Relaxed structures from a DFT study of these cases:
- a 2-atom In cluster on Mo(110)
- a single In adatom on Mo(110)
- a 3-atom In cluster on Mo(110)
- a 4-atom In cluster on Mo(110)
- a 5-atom In cluster on Mo(110)
- a 6-atom In cluster on Mo(110)

They can include metastable forms and reference structures, such as a clean host or a free molecule. Learned potentials proposed many of the starting structures, and made any amorphous part.

A slab (InMo96), relaxed in r2SCAN+rVV10 with the first 48 atoms held:
97
Lattice="10.8887 -7.6995 0 7.2591 10.266 0 0 0 25.2" pbc="T T F"
Mo 7.259 -5.133 2
Mo 9.981 -5.133 2
Mo 3.63 -2.566 2
Mo 6.352 -2.566 2
Mo 9.074 -2.566 2
Mo 11.796 -2.566 2
Mo 0 0 2
Mo 2.722 0 2
Mo 5.444 0 2
Mo 8.166 0 2
Mo 10.889 0 2
Mo 13.611 0 2
Mo 1.815 2.566 2
Mo 4.537 2.566 2
Mo 7.259 2.566 2
Mo 9.981 2.566 2
Mo 12.704 2.566 2
Mo 15.426 2.566 2
Mo 3.63 5.133 2
Mo 6.352 5.133 2
Mo 9.074 5.133 2
Mo 11.796 5.133 2
Mo 5.444 7.7 2
Mo 8.166 7.7 2
Mo 9.074 -6.416 4.223
Mo 5.444 -3.85 4.223
Mo 8.166 -3.85 4.223
Mo 10.889 -3.85 4.223
Mo 1.815 -1.283 4.223
Mo 4.537 -1.283 4.223
Mo 7.259 -1.283 4.223
Mo 9.981 -1.283 4.223
Mo 12.704 -1.283 4.223
Mo 0.907 1.283 4.223
Mo 3.63 1.283 4.223
Mo 6.352 1.283 4.223
Mo 9.074 1.283 4.223
Mo 11.796 1.283 4.223
Mo 14.518 1.283 4.223
Mo 2.722 3.85 4.223
Mo 5.444 3.85 4.223
Mo 8.166 3.85 4.223
Mo 10.889 3.85 4.223
Mo 13.611 3.85 4.223
Mo 4.537 6.416 4.223
Mo 7.259 6.416 4.223
Mo 9.981 6.416 4.223
Mo 6.352 8.983 4.223
Mo 2.727 -0.009 6.45
Mo 1.815 2.566 6.447
Mo 3.631 5.135 6.448
Mo 7.258 10.264 6.448
Mo 7.259 -5.131 6.452
Mo 9.971 -5.132 6.45
Mo 3.632 -2.566 6.452
Mo 6.353 -2.565 6.456
Mo 9.079 -2.57 6.458
Mo 11.792 -2.558 6.45
Mo 5.44 0.003 6.458
Mo 8.165 -0.002 6.457
Mo 10.887 -0.001 6.452
Mo 13.609 0.003 6.457
Mo 4.547 2.565 6.45
Mo 7.259 2.564 6.452
Mo 9.981 2.566 6.452
Mo 12.701 2.568 6.454
Mo 15.422 2.567 6.457
Mo 6.355 5.132 6.457
Mo 9.076 5.131 6.454
Mo 11.797 5.134 6.452
Mo 5.444 7.699 6.457
Mo 8.168 7.696 6.457
Mo 5.444 -3.85 8.589
Mo 10.895 -3.855 8.636
Mo 8.168 -3.844 8.59
Mo 4.541 -1.28 8.59
Mo 7.259 -1.283 8.59
Mo 9.977 -1.286 8.59
Mo 12.692 -1.273 8.592
Mo 0.874 1.236 8.576
Mo 3.623 1.288 8.636
Mo 6.35 1.278 8.59
Mo 9.074 1.283 8.589
Mo 11.791 1.284 8.586
Mo 14.514 1.286 8.592
Mo 5.458 3.843 8.592
Mo 8.169 3.846 8.586
Mo 10.889 3.85 8.584
Mo 2.756 3.897 8.576
Mo 13.608 3.854 8.586
Mo 16.319 3.857 8.592
Mo 4.539 6.42 8.577
Mo 7.263 6.414 8.592
Mo 9.986 6.415 8.586
Mo 6.349 8.979 8.577
Mo 9.085 8.972 8.592
In 1.816 2.569 10.82

A slab (InMo96), relaxed in RPBE with the first 48 atoms held:
97
Lattice="10.9981 -7.7769 0 7.3321 10.3691 0 0 0 25.4533" pbc="T T F"
Mo 7.332 -5.185 2.02
Mo 10.081 -5.185 2.02
Mo 3.667 -2.592 2.02
Mo 6.416 -2.592 2.02
Mo 9.165 -2.592 2.02
Mo 11.915 -2.592 2.02
Mo 0 0 2.02
Mo 2.749 0 2.02
Mo 5.499 0 2.02
Mo 8.248 0 2.02
Mo 10.998 0 2.02
Mo 13.748 0 2.02
Mo 1.833 2.592 2.02
Mo 4.583 2.592 2.02
Mo 7.332 2.592 2.02
Mo 10.081 2.592 2.02
Mo 12.832 2.592 2.02
Mo 15.581 2.592 2.02
Mo 3.667 5.185 2.02
Mo 6.416 5.185 2.02
Mo 9.165 5.185 2.02
Mo 11.915 5.185 2.02
Mo 5.499 7.777 2.02
Mo 8.248 7.777 2.02
Mo 9.165 -6.481 4.265
Mo 5.499 -3.889 4.265
Mo 8.248 -3.889 4.265
Mo 10.998 -3.889 4.265
Mo 1.833 -1.296 4.265
Mo 4.583 -1.296 4.265
Mo 7.332 -1.296 4.265
Mo 10.081 -1.296 4.265
Mo 12.832 -1.296 4.265
Mo 0.916 1.296 4.265
Mo 3.667 1.296 4.265
Mo 6.416 1.296 4.265
Mo 9.165 1.296 4.265
Mo 11.915 1.296 4.265
Mo 14.664 1.296 4.265
Mo 2.749 3.889 4.265
Mo 5.499 3.889 4.265
Mo 8.248 3.889 4.265
Mo 10.998 3.889 4.265
Mo 13.748 3.889 4.265
Mo 4.583 6.48 4.265
Mo 7.332 6.48 4.265
Mo 10.081 6.48 4.265
Mo 6.416 9.073 4.265
Mo 7.333 -5.183 6.518
Mo 10.072 -5.184 6.514
Mo 3.668 -2.591 6.518
Mo 6.417 -2.59 6.523
Mo 9.169 -2.595 6.522
Mo 11.911 -2.583 6.514
Mo 0 0.001 6.516
Mo 2.753 -0.009 6.514
Mo 5.495 0.003 6.522
Mo 8.247 -0.002 6.523
Mo 10.997 -0.001 6.518
Mo 13.746 0.003 6.522
Mo 1.833 2.592 6.514
Mo 4.592 2.592 6.514
Mo 7.332 2.59 6.518
Mo 10.081 2.591 6.518
Mo 12.829 2.594 6.519
Mo 15.578 2.593 6.522
Mo 3.666 5.184 6.516
Mo 6.418 5.184 6.523
Mo 9.167 5.183 6.519
Mo 11.915 5.185 6.518
Mo 5.499 7.777 6.523
Mo 8.25 7.774 6.522
Mo 9.154 -6.474 8.67
Mo 5.5 -3.888 8.665
Mo 8.251 -3.885 8.668
Mo 11.006 -3.894 8.703
Mo 1.843 -1.304 8.67
Mo 4.585 -1.293 8.668
Mo 7.332 -1.296 8.668
Mo 10.079 -1.299 8.668
Mo 12.821 -1.288 8.67
Mo 0.89 1.259 8.662
Mo 3.658 1.302 8.703
Mo 6.413 1.293 8.668
Mo 9.165 1.295 8.665
Mo 11.912 1.298 8.664
Mo 14.661 1.298 8.669
Mo 2.776 3.925 8.663
Mo 5.51 3.882 8.67
Mo 8.251 3.886 8.664
Mo 10.998 3.888 8.663
Mo 13.745 3.891 8.664
Mo 4.583 6.481 8.657
Mo 7.335 6.479 8.669
Mo 10.085 6.479 8.664
Mo 6.415 9.072 8.657
In 1.834 2.592 11.013

A slab (InMo96), relaxed in PBEsol with the first 48 atoms held:
97
Lattice="10.8412 -7.6659 0 7.2275 10.2212 0 0 0 25.0901" pbc="T T F"
Mo 7.227 -5.111 1.991
Mo 9.938 -5.111 1.991
Mo 3.614 -2.555 1.991
Mo 6.324 -2.555 1.991
Mo 9.034 -2.555 1.991
Mo 11.745 -2.555 1.991
Mo 0 0 1.991
Mo 2.71 0 1.991
Mo 5.42 0 1.991
Mo 8.13 0 1.991
Mo 10.841 0 1.991
Mo 13.552 0 1.991
Mo 1.807 2.555 1.991
Mo 4.517 2.555 1.991
Mo 7.227 2.555 1.991
Mo 9.937 2.555 1.991
Mo 12.649 2.555 1.991
Mo 15.359 2.555 1.991
Mo 3.614 5.111 1.991
Mo 6.324 5.111 1.991
Mo 9.035 5.111 1.991
Mo 11.745 5.111 1.991
Mo 5.42 7.666 1.991
Mo 8.13 7.666 1.991
Mo 9.034 -6.388 4.205
Mo 5.42 -3.833 4.205
Mo 8.13 -3.833 4.205
Mo 10.841 -3.833 4.205
Mo 1.807 -1.277 4.205
Mo 4.517 -1.277 4.205
Mo 7.227 -1.278 4.205
Mo 9.938 -1.278 4.205
Mo 12.649 -1.277 4.205
Mo 0.903 1.277 4.205
Mo 3.614 1.277 4.205
Mo 6.324 1.277 4.205
Mo 9.034 1.277 4.205
Mo 11.745 1.277 4.205
Mo 14.455 1.277 4.205
Mo 2.71 3.833 4.205
Mo 5.42 3.833 4.205
Mo 8.13 3.833 4.205
Mo 10.841 3.833 4.205
Mo 13.552 3.833 4.205
Mo 4.517 6.388 4.205
Mo 7.227 6.388 4.205
Mo 9.938 6.388 4.205
Mo 6.324 8.944 4.205
Mo 7.228 -5.108 6.42
Mo 9.928 -5.109 6.418
Mo 3.616 -2.554 6.42
Mo 6.326 -2.552 6.425
Mo 9.039 -2.559 6.427
Mo 11.74 -2.546 6.417
Mo 0 -0.001 6.416
Mo 2.715 -0.009 6.418
Mo 5.416 0.003 6.427
Mo 8.129 -0.003 6.425
Mo 10.839 -0.001 6.42
Mo 13.55 0.002 6.425
Mo 1.807 2.555 6.419
Mo 4.527 2.554 6.417
Mo 7.227 2.553 6.42
Mo 9.937 2.554 6.42
Mo 12.646 2.557 6.421
Mo 15.356 2.557 6.425
Mo 3.614 5.111 6.416
Mo 6.327 5.109 6.425
Mo 9.036 5.109 6.421
Mo 11.745 5.112 6.42
Mo 5.421 7.666 6.425
Mo 8.133 7.664 6.425
Mo 5.421 -3.832 8.541
Mo 8.132 -3.831 8.547
Mo 4.519 -1.276 8.547
Mo 7.228 -1.278 8.545
Mo 9.936 -1.279 8.547
Mo 12.636 -1.266 8.548
Mo 0.872 1.233 8.534
Mo 6.323 1.276 8.547
Mo 9.033 1.276 8.541
Mo 11.742 1.279 8.541
Mo 14.452 1.28 8.545
Mo 5.435 3.826 8.547
Mo 8.133 3.831 8.541
Mo 10.841 3.833 8.539
Mo 13.549 3.835 8.541
Mo 16.247 3.84 8.547
Mo 2.742 3.878 8.535
Mo 4.519 6.391 8.533
Mo 7.231 6.386 8.545
Mo 9.94 6.387 8.541
Mo 6.322 8.941 8.533
Mo 9.046 8.932 8.548
Mo 10.846 -3.836 8.583
Mo 3.609 1.281 8.583
In 1.806 2.554 10.793

A slab (In2Mo96), relaxed in r2SCAN+rVV10 with the first 48 atoms held:
98
Lattice="10.8887 -7.6995 0 7.2591 10.266 0 0 0 25.2" pbc="T T F"
Mo 7.259 -5.133 2
Mo 9.981 -5.133 2
Mo 3.63 -2.566 2
Mo 6.352 -2.566 2
Mo 9.074 -2.566 2
Mo 11.796 -2.566 2
Mo 0 0 2
Mo 2.722 0 2
Mo 5.444 0 2
Mo 8.166 0 2
Mo 10.889 0 2
Mo 13.611 0 2
Mo 1.815 2.566 2
Mo 4.537 2.566 2
Mo 7.259 2.566 2
Mo 9.981 2.566 2
Mo 12.704 2.566 2
Mo 15.426 2.566 2
Mo 3.63 5.133 2
Mo 6.352 5.133 2
Mo 9.074 5.133 2
Mo 11.796 5.133 2
Mo 5.444 7.7 2
Mo 8.166 7.7 2
Mo 9.074 -6.416 4.223
Mo 5.444 -3.85 4.223
Mo 8.166 -3.85 4.223
Mo 10.889 -3.85 4.223
Mo 1.815 -1.283 4.223
Mo 4.537 -1.283 4.223
Mo 7.259 -1.283 4.223
Mo 9.981 -1.283 4.223
Mo 12.704 -1.283 4.223
Mo 0.907 1.283 4.223
Mo 3.63 1.283 4.223
Mo 6.352 1.283 4.223
Mo 9.074 1.283 4.223
Mo 11.796 1.283 4.223
Mo 14.518 1.283 4.223
Mo 2.722 3.85 4.223
Mo 5.444 3.85 4.223
Mo 8.166 3.85 4.223
Mo 10.889 3.85 4.223
Mo 13.611 3.85 4.223
Mo 4.537 6.416 4.223
Mo 7.259 6.416 4.223
Mo 9.981 6.416 4.223
Mo 6.352 8.983 4.223
Mo 6.352 -2.571 6.448
Mo 2.728 0.008 6.439
Mo 10.889 0.004 6.448
Mo 16.328 0.003 6.448
Mo 3.624 5.125 6.439
Mo 8.171 7.697 6.447
Mo 10.889 -7.697 6.451
Mo 9.976 -5.131 6.457
Mo 12.699 -5.132 6.456
Mo 3.638 -2.57 6.451
Mo 9.071 -2.565 6.453
Mo 11.792 -2.563 6.454
Mo 5.448 -0.003 6.454
Mo 8.169 -0.001 6.453
Mo 13.603 0.004 6.451
Mo 4.541 2.565 6.456
Mo 7.264 2.565 6.457
Mo 9.985 2.57 6.455
Mo 12.709 2.565 6.461
Mo 15.427 2.567 6.46
Mo 6.351 5.13 6.451
Mo 9.073 5.132 6.46
Mo 11.79 5.135 6.461
Mo 14.515 5.13 6.455
Mo 9.064 -6.402 8.594
Mo 11.793 -6.394 8.591
Mo 8.164 -3.842 8.587
Mo 10.879 -3.846 8.591
Mo 13.61 -3.846 8.575
Mo 4.556 -1.296 8.587
Mo 7.258 -1.287 8.584
Mo 9.982 -1.28 8.584
Mo 12.684 -1.27 8.587
Mo 1.852 -1.234 8.572
Mo 3.63 1.279 8.575
Mo 6.361 1.28 8.591
Mo 9.077 1.275 8.587
Mo 11.803 1.284 8.589
Mo 5.448 3.828 8.592
Mo 8.176 3.835 8.594
Mo 13.615 3.848 8.591
Mo 10.884 3.853 8.591
Mo 7.207 6.349 8.606
Mo 4.5 6.366 8.573
Mo 12.696 6.415 8.588
Mo 6.404 9.05 8.608
Mo 14.527 1.277 8.651
Mo 9.972 6.423 8.652
In 16.209 -0.011 10.866
In 8.291 7.71 10.867

A slab (In2Mo96), relaxed in r2SCAN+rVV10 with the first 48 atoms held:
98
Lattice="10.8887 -7.6995 0 7.2591 10.266 0 0 0 25.2" pbc="T T F"
Mo 7.259 -5.133 2
Mo 9.981 -5.133 2
Mo 3.63 -2.566 2
Mo 6.352 -2.566 2
Mo 9.074 -2.566 2
Mo 11.796 -2.566 2
Mo 0 0 2
Mo 2.722 0 2
Mo 5.444 0 2
Mo 8.166 0 2
Mo 10.889 0 2
Mo 13.611 0 2
Mo 1.815 2.566 2
Mo 4.537 2.566 2
Mo 7.259 2.566 2
Mo 9.981 2.566 2
Mo 12.704 2.566 2
Mo 15.426 2.566 2
Mo 3.63 5.133 2
Mo 6.352 5.133 2
Mo 9.074 5.133 2
Mo 11.796 5.133 2
Mo 5.444 7.7 2
Mo 8.166 7.7 2
Mo 9.074 -6.416 4.223
Mo 5.444 -3.85 4.223
Mo 8.166 -3.85 4.223
Mo 10.889 -3.85 4.223
Mo 1.815 -1.283 4.223
Mo 4.537 -1.283 4.223
Mo 7.259 -1.283 4.223
Mo 9.981 -1.283 4.223
Mo 12.704 -1.283 4.223
Mo 0.907 1.283 4.223
Mo 3.63 1.283 4.223
Mo 6.352 1.283 4.223
Mo 9.074 1.283 4.223
Mo 11.796 1.283 4.223
Mo 14.518 1.283 4.223
Mo 2.722 3.85 4.223
Mo 5.444 3.85 4.223
Mo 8.166 3.85 4.223
Mo 10.889 3.85 4.223
Mo 13.611 3.85 4.223
Mo 4.537 6.416 4.223
Mo 7.259 6.416 4.223
Mo 9.981 6.416 4.223
Mo 6.352 8.983 4.223
Mo 11.783 -2.557 6.436
Mo 1.816 2.568 6.449
Mo 4.55 2.557 6.436
Mo 3.628 5.131 6.448
Mo 7.257 -5.131 6.45
Mo 9.976 -5.134 6.461
Mo 3.632 -2.567 6.45
Mo 6.353 -2.565 6.456
Mo 9.073 -2.567 6.453
Mo 2.723 -0.005 6.461
Mo 5.444 0 6.453
Mo 8.166 0 6.459
Mo 10.889 0.001 6.453
Mo 13.61 0.005 6.461
Mo 7.259 2.567 6.453
Mo 9.98 2.565 6.456
Mo 12.701 2.567 6.45
Mo 15.423 2.568 6.458
Mo 6.357 5.134 6.461
Mo 9.075 5.131 6.45
Mo 11.796 5.133 6.453
Mo 5.447 7.703 6.451
Mo 8.169 7.698 6.458
Mo 7.256 10.262 6.451
Mo 2.722 3.85 8.548
Mo 9.062 -6.408 8.594
Mo 8.159 -3.845 8.587
Mo 10.873 -3.849 8.61
Mo 1.826 -1.291 8.594
Mo 4.544 -1.289 8.587
Mo 7.261 -1.281 8.592
Mo 9.987 -1.288 8.59
Mo 12.698 -1.269 8.61
Mo 0.888 1.256 8.62
Mo 3.635 1.268 8.61
Mo 6.346 1.287 8.59
Mo 9.072 1.281 8.592
Mo 11.789 1.289 8.587
Mo 14.506 1.291 8.594
Mo 5.46 3.849 8.61
Mo 8.174 3.845 8.587
Mo 10.89 3.852 8.588
Mo 13.605 3.853 8.588
Mo 4.556 6.443 8.62
Mo 7.27 6.408 8.594
Mo 9.987 6.412 8.588
Mo 12.702 6.415 8.588
Mo 6.352 8.983 8.575
In 1.822 2.577 10.898
In 3.623 5.122 10.897

A slab (In2Mo96), relaxed in RPBE with the first 48 atoms held:
98
Lattice="10.9981 -7.7769 0 7.3321 10.3691 0 0 0 25.4533" pbc="T T F"
Mo 7.332 -5.185 2.02
Mo 10.081 -5.185 2.02
Mo 3.667 -2.592 2.02
Mo 6.416 -2.592 2.02
Mo 9.165 -2.592 2.02
Mo 11.915 -2.592 2.02
Mo 0 0 2.02
Mo 2.749 0 2.02
Mo 5.499 0 2.02
Mo 8.248 0 2.02
Mo 10.998 0 2.02
Mo 13.748 0 2.02
Mo 1.833 2.592 2.02
Mo 4.583 2.592 2.02
Mo 7.332 2.592 2.02
Mo 10.081 2.592 2.02
Mo 12.832 2.592 2.02
Mo 15.581 2.592 2.02
Mo 3.667 5.185 2.02
Mo 6.416 5.185 2.02
Mo 9.165 5.185 2.02
Mo 11.915 5.185 2.02
Mo 5.499 7.777 2.02
Mo 8.248 7.777 2.02
Mo 9.165 -6.481 4.265
Mo 5.499 -3.889 4.265
Mo 8.248 -3.889 4.265
Mo 10.998 -3.889 4.265
Mo 1.833 -1.296 4.265
Mo 4.583 -1.296 4.265
Mo 7.332 -1.296 4.265
Mo 10.081 -1.296 4.265
Mo 12.832 -1.296 4.265
Mo 0.916 1.296 4.265
Mo 3.667 1.296 4.265
Mo 6.416 1.296 4.265
Mo 9.165 1.296 4.265
Mo 11.915 1.296 4.265
Mo 14.664 1.296 4.265
Mo 2.749 3.889 4.265
Mo 5.499 3.889 4.265
Mo 8.248 3.889 4.265
Mo 10.998 3.889 4.265
Mo 13.748 3.889 4.265
Mo 4.583 6.48 4.265
Mo 7.332 6.48 4.265
Mo 10.081 6.48 4.265
Mo 6.416 9.073 4.265
Mo 10.078 -5.185 6.522
Mo 12.828 -5.184 6.521
Mo 3.675 -2.595 6.514
Mo 6.415 -2.597 6.514
Mo 9.163 -2.592 6.518
Mo 11.911 -2.59 6.519
Mo 0 0.001 6.517
Mo 2.754 0.006 6.507
Mo 5.502 -0.002 6.52
Mo 8.251 0 6.519
Mo 10.998 0.004 6.514
Mo 13.739 0.002 6.515
Mo 16.492 0.001 6.512
Mo 4.586 2.591 6.521
Mo 7.336 2.592 6.522
Mo 10.084 2.597 6.521
Mo 12.837 2.591 6.526
Mo 15.584 2.592 6.527
Mo 3.661 5.178 6.507
Mo 6.415 5.184 6.517
Mo 9.162 5.184 6.526
Mo 11.909 5.186 6.526
Mo 14.661 5.18 6.521
Mo 8.254 7.775 6.512
Mo 9.16 -6.474 8.672
Mo 11.91 -6.466 8.67
Mo 8.247 -3.883 8.663
Mo 10.991 -3.886 8.668
Mo 13.746 -3.884 8.654
Mo 1.866 -1.254 8.657
Mo 4.6 -1.306 8.666
Mo 7.332 -1.297 8.662
Mo 10.082 -1.295 8.662
Mo 12.814 -1.287 8.666
Mo 15.548 -1.339 8.657
Mo 3.667 1.292 8.654
Mo 6.423 1.294 8.669
Mo 9.166 1.29 8.663
Mo 11.92 1.296 8.666
Mo 14.671 1.289 8.721
Mo 5.503 3.873 8.669
Mo 8.254 3.881 8.672
Mo 10.993 3.891 8.67
Mo 13.752 3.886 8.67
Mo 7.282 6.432 8.691
Mo 10.075 6.488 8.722
Mo 12.825 6.481 8.666
Mo 6.465 9.121 8.691
In 16.308 0.032 11.043
In 8.433 7.749 11.042

A slab (In2Mo96), relaxed in PBEsol with the first 48 atoms held:
98
Lattice="10.8412 -7.6659 0 7.2275 10.2212 0 0 0 25.0901" pbc="T T F"
Mo 7.227 -5.111 1.991
Mo 9.938 -5.111 1.991
Mo 3.614 -2.555 1.991
Mo 6.324 -2.555 1.991
Mo 9.034 -2.555 1.991
Mo 11.745 -2.555 1.991
Mo 0 0 1.991
Mo 2.71 0 1.991
Mo 5.42 0 1.991
Mo 8.13 0 1.991
Mo 10.841 0 1.991
Mo 13.552 0 1.991
Mo 1.807 2.555 1.991
Mo 4.517 2.555 1.991
Mo 7.227 2.555 1.991
Mo 9.937 2.555 1.991
Mo 12.649 2.555 1.991
Mo 15.359 2.555 1.991
Mo 3.614 5.111 1.991
Mo 6.324 5.111 1.991
Mo 9.035 5.111 1.991
Mo 11.745 5.111 1.991
Mo 5.42 7.666 1.991
Mo 8.13 7.666 1.991
Mo 9.034 -6.388 4.205
Mo 5.42 -3.833 4.205
Mo 8.13 -3.833 4.205
Mo 10.841 -3.833 4.205
Mo 1.807 -1.277 4.205
Mo 4.517 -1.277 4.205
Mo 7.227 -1.278 4.205
Mo 9.938 -1.278 4.205
Mo 12.649 -1.277 4.205
Mo 0.903 1.277 4.205
Mo 3.614 1.277 4.205
Mo 6.324 1.277 4.205
Mo 9.034 1.277 4.205
Mo 11.745 1.277 4.205
Mo 14.455 1.277 4.205
Mo 2.71 3.833 4.205
Mo 5.42 3.833 4.205
Mo 8.13 3.833 4.205
Mo 10.841 3.833 4.205
Mo 13.552 3.833 4.205
Mo 4.517 6.388 4.205
Mo 7.227 6.388 4.205
Mo 9.938 6.388 4.205
Mo 6.324 8.944 4.205
Mo 9.933 -5.11 6.424
Mo 12.644 -5.11 6.424
Mo 3.622 -2.56 6.419
Mo 6.324 -2.56 6.417
Mo 9.032 -2.555 6.421
Mo 11.742 -2.552 6.422
Mo 0.001 0.002 6.419
Mo 2.716 0.007 6.407
Mo 5.424 -0.003 6.422
Mo 8.133 0 6.421
Mo 10.841 0.004 6.417
Mo 13.544 0.004 6.419
Mo 16.257 0.002 6.416
Mo 4.521 2.555 6.424
Mo 7.232 2.555 6.424
Mo 9.941 2.56 6.423
Mo 12.654 2.554 6.429
Mo 15.36 2.555 6.43
Mo 3.608 5.104 6.407
Mo 6.323 5.109 6.419
Mo 9.032 5.111 6.43
Mo 11.739 5.112 6.429
Mo 14.452 5.106 6.423
Mo 8.136 7.664 6.416
Mo 11.739 -6.368 8.547
Mo 8.13 -3.829 8.54
Mo 10.835 -3.83 8.546
Mo 13.55 -3.829 8.531
Mo 4.536 -1.288 8.545
Mo 7.228 -1.278 8.538
Mo 9.938 -1.277 8.539
Mo 12.629 -1.267 8.544
Mo 15.319 -1.323 8.53
Mo 1.846 -1.231 8.53
Mo 3.615 1.274 8.531
Mo 6.33 1.275 8.546
Mo 9.036 1.274 8.54
Mo 11.752 1.277 8.543
Mo 5.426 3.813 8.546
Mo 10.835 3.836 8.547
Mo 13.558 3.829 8.547
Mo 12.641 6.389 8.543
Mo 9.028 -6.375 8.551
Mo 14.462 1.271 8.604
Mo 8.137 3.82 8.551
Mo 7.178 6.33 8.56
Mo 9.931 6.395 8.603
Mo 6.373 9.002 8.559
In 16.12 0.017 10.831
In 8.27 7.65 10.828

A slab (In3Mo96), relaxed in r2SCAN+rVV10 with the first 48 atoms held:
99
Lattice="10.8887 -7.6995 0 7.2591 10.266 0 0 0 25.2" pbc="T T F"
Mo 7.259 -5.133 2
Mo 9.981 -5.133 2
Mo 3.63 -2.566 2
Mo 6.352 -2.566 2
Mo 9.074 -2.566 2
Mo 11.796 -2.566 2
Mo 0 0 2
Mo 2.722 0 2
Mo 5.444 0 2
Mo 8.166 0 2
Mo 10.889 0 2
Mo 13.611 0 2
Mo 1.815 2.566 2
Mo 4.537 2.566 2
Mo 7.259 2.566 2
Mo 9.981 2.566 2
Mo 12.704 2.566 2
Mo 15.426 2.566 2
Mo 3.63 5.133 2
Mo 6.352 5.133 2
Mo 9.074 5.133 2
Mo 11.796 5.133 2
Mo 5.444 7.7 2
Mo 8.166 7.7 2
Mo 9.074 -6.416 4.223
Mo 5.444 -3.85 4.223
Mo 8.166 -3.85 4.223
Mo 10.889 -3.85 4.223
Mo 1.815 -1.283 4.223
Mo 4.537 -1.283 4.223
Mo 7.259 -1.283 4.223
Mo 9.981 -1.283 4.223
Mo 12.704 -1.283 4.223
Mo 0.907 1.283 4.223
Mo 3.63 1.283 4.223
Mo 6.352 1.283 4.223
Mo 9.074 1.283 4.223
Mo 11.796 1.283 4.223
Mo 14.518 1.283 4.223
Mo 2.722 3.85 4.223
Mo 5.444 3.85 4.223
Mo 8.166 3.85 4.223
Mo 10.889 3.85 4.223
Mo 13.611 3.85 4.223
Mo 4.537 6.416 4.223
Mo 7.259 6.416 4.223
Mo 9.981 6.416 4.223
Mo 6.352 8.983 4.223
Mo 3.628 -2.566 6.446
Mo 2.71 0.008 6.443
Mo 5.443 0.001 6.446
Mo 10.89 -0.004 6.448
Mo 4.544 2.575 6.446
Mo 7.266 2.574 6.441
Mo 12.708 2.567 6.448
Mo 9.069 5.124 6.441
Mo 8.161 7.69 6.446
Mo 7.257 -5.128 6.457
Mo 9.984 -5.135 6.461
Mo 6.357 -2.571 6.451
Mo 9.069 -2.566 6.457
Mo 11.792 -2.568 6.451
Mo 14.514 -2.566 6.455
Mo 8.173 -0.005 6.459
Mo 13.61 0.001 6.452
Mo 16.331 0.004 6.455
Mo 1.816 2.568 6.461
Mo 9.985 2.564 6.455
Mo 15.425 2.571 6.451
Mo 6.348 5.135 6.461
Mo 11.803 5.129 6.459
Mo 7.258 10.264 6.462
Mo 4.534 -1.281 8.542
Mo 9.079 -6.414 8.591
Mo 11.793 -6.414 8.643
Mo 10.888 -3.855 8.59
Mo 8.149 -3.837 8.594
Mo 13.591 -3.834 8.588
Mo 7.272 -1.275 8.64
Mo 9.985 -1.283 8.588
Mo 12.701 -1.281 8.585
Mo 15.418 -1.278 8.592
Mo 3.679 1.34 8.624
Mo 6.391 1.317 8.598
Mo 9.095 1.268 8.592
Mo 11.799 1.281 8.586
Mo 14.515 1.285 8.585
Mo 17.219 1.297 8.588
Mo 8.166 3.85 8.569
Mo 10.91 3.834 8.592
Mo 13.612 3.846 8.588
Mo 5.436 3.862 8.59
Mo 7.245 6.419 8.59
Mo 9.962 6.368 8.597
Mo 12.7 6.402 8.639
Mo 9.037 8.917 8.624
In 5.467 0.056 10.897
In 2.455 0.189 10.945
In 10.843 7.659 10.896
